Relaxed structures: GaSb/AlAs0.5625Sb0.4375 on AlAs0.55Sb0.45(001)

Each layer is strained to the substrate's lattice, and an alloy is one quasirandom cell.

Bulk AlAs0.5625Sb0.4375, strained in its (001) plane (16 Al, 9 As and 7 Sb atoms), relaxed in r2SCAN+rVV10:
32
Lattice="8.3297 0 0 0 8.3297 0 0 0 11.7361" pbc="T T T"
Al 0.118 0.117 0.736
Al 0.027 4.057 0.824
Al 4.034 0.002 0.852
Al 4.15 4.155 0.936
As 2.035 0.035 2.274
Sb 6.279 0.024 2.25
As 2.049 4.133 2.262
As 6.289 4.121 2.26
Al 1.978 6.242 3.573
Al 2.069 2.093 3.674
Al 6.374 6.141 3.693
Al 6.252 2.169 3.791
As 0.045 2.098 5.103
As 4.112 2.102 5.093
As 0.061 6.23 5.111
Sb 4.128 6.235 5.108
Al 0.097 0.008 6.466
Al 0.114 4.157 6.486
Al 4.057 0.124 6.569
Al 4.041 4.047 6.591
As 2.041 0.039 8.005
Sb 6.276 0.044 8.006
As 2.04 4.127 8.01
Sb 6.276 4.125 8.007
Al 2.071 6.234 9.331
Al 1.978 2.099 9.447
Al 6.242 6.25 9.536
Al 6.377 2.083 9.657
As 0.076 2.109 11.035
Sb 4.118 2.101 11.026
Sb 0.057 6.231 11.032
Sb 4.096 6.223 11.032

A superlattice of the two layers (24 Al, 15 As, 24 Ga and 33 Sb atoms), relaxed in r2SCAN:
96
Lattice="8.3297 0 0 0 8.3297 0 0 0 36.5218" pbc="T T T"
Ga 8.326 0.007 0.703
Ga 0.021 4.157 0.743
Ga 4.169 0.084 0.755
Ga 4.143 4.085 0.801
Sb 2.071 0.017 2.317
Sb 6.26 0.018 2.321
Sb 6.261 4.149 2.33
Sb 2.068 4.148 2.369
Ga 2.064 2.071 3.938
Ga 6.268 2.082 3.928
Ga 6.247 6.249 3.891
Ga 2.083 6.259 3.904
Sb 4.169 2.078 5.493
Sb 8.328 2.078 5.528
Sb 4.168 6.251 5.486
Sb 8.327 6.252 5.487
Ga 0 4.174 7.084
Ga 4.165 4.166 7.074
Ga 4.167 8.328 7.079
Ga 8.328 8.321 7.09
Sb 2.085 4.167 8.666
Sb 6.245 4.167 8.666
Sb 2.085 8.327 8.667
Sb 6.245 8.327 8.667
Ga 6.247 2.08 10.249
Ga 2.083 2.082 10.252
Ga 2.084 6.248 10.254
Ga 6.246 6.249 10.251
Sb 4.168 2.078 11.835
Sb 8.327 2.077 11.836
Sb 4.168 6.252 11.83
Sb 8.327 6.251 11.836
Ga 0.003 -0.001 13.431
Ga 4.175 4.169 13.405
Ga 8.32 4.164 13.412
Ga 4.163 8.326 13.424
Sb 2.087 4.171 14.964
Sb 6.242 4.17 15.009
Sb 2.088 8.325 15.018
Sb 6.243 8.323 15.013
Ga 2.103 2.113 16.559
Ga 6.23 2.081 16.587
Ga 2.082 6.218 16.582
Ga 6.247 6.247 16.61
Sb 0.015 2.111 18.122
Sb 4.153 2.106 18.183
Sb 0.013 6.222 18.182
Sb 4.151 6.219 18.183
Al 0.101 0.029 19.706
Al 4.054 8.327 19.747
Al 8.326 4.137 19.805
Al 4.173 4.164 19.842
As 2.06 0.019 21.195
Sb 6.261 0.012 21.212
As 2.068 4.148 21.184
As 6.268 4.14 21.237
Al 2.003 6.241 22.532
Al 2.072 2.093 22.601
Al 6.25 2.168 22.744
Al 6.356 6.147 22.677
As 0.052 2.098 24.049
As 4.105 2.102 24.048
As 0.07 6.231 24.062
Sb 4.125 6.237 24.101
Al 0.1 0.009 25.428
Al 0.113 4.155 25.447
Al 4.053 0.133 25.544
Al 4.039 4.04 25.565
As 2.038 0.041 26.978
Sb 6.279 0.047 26.98
As 2.036 4.124 26.981
Sb 6.278 4.122 26.984
Al 2.07 6.233 28.306
Al 1.979 2.098 28.425
Al 6.242 6.252 28.519
Al 6.382 2.082 28.643
As 0.084 2.107 30.02
Sb 4.115 2.098 30.012
Sb 0.062 6.233 30.016
Sb 4.089 6.225 30.017
Al 0.127 0.119 31.466
Al 0.036 4.056 31.548
Al 4.021 0.002 31.586
Al 4.139 4.155 31.662
As 2.031 0.04 33.033
Sb 6.279 0.028 32.962
As 2.046 4.128 33.017
As 6.29 4.115 32.961
Al 1.959 6.239 34.337
Al 6.386 6.134 34.383
Al 2.072 2.095 34.459
Al 6.25 2.173 34.506
As 4.151 2.108 35.846
Sb 4.16 6.229 35.806
As 0.009 2.104 35.852
As 0.019 6.223 35.855
